Relaxed crystal structures

Gd3Ni8Sn4 (P63mc), relaxed in r2SCAN:
{"group": "P6_3mc", "cell": {"a": 8.844, "c": 7.48}, "sites": [["Gd", "6c", 0.4719, 0.5281, 0], ["Ni", "2a", 0, 0, 0.2185], ["Ni", "2b", "1/3", "2/3", 0.3082], ["Ni", "6c", 0.1031, 0.8969, 0.9768], ["Ni", "6c", 0.1637, 0.8363, 0.6631], ["Sn", "2b", "1/3", "2/3", 0.6748], ["Sn", "6c", 0.1668, 0.8332, 0.2965]]}

GdNi2B2 (C2/c), relaxed in r2SCAN:
{"group": "C2/c", "cell": {"a": 8.422, "b": 5.343, "c": 6.79, "beta": 127}, "sites": [["Gd", "4e", 0, 0.12, 0.25], ["Ni", "8f", 0.124, 0.4059, 0.6998], ["B", "8f", 0.1719, 0.3259, 0.0272]]}

GdNi4Si (Cmmm), relaxed in r2SCAN:
{"group": "Cmmm", "cell": {"a": 5.053, "b": 8.139, "c": 3.919}, "sites": [["Gd", "2a", 0, 0, 0], ["Ni", "4f", 0.25, 0.25, 0.5], ["Ni", "4i", 0, 0.3414, 0], ["Si", "2c", 0.5, 0, 0.5]]}

GdNi2B2 (I4/mmm), relaxed in r2SCAN:
{"group": "I4/mmm", "cell": {"a": 3.511, "c": 9.828}, "sites": [["Gd", "2a", 0, 0, 0], ["Ni", "4d", 0, 0.5, 0.25], ["B", "4e", 0, 0, 0.3538]]}
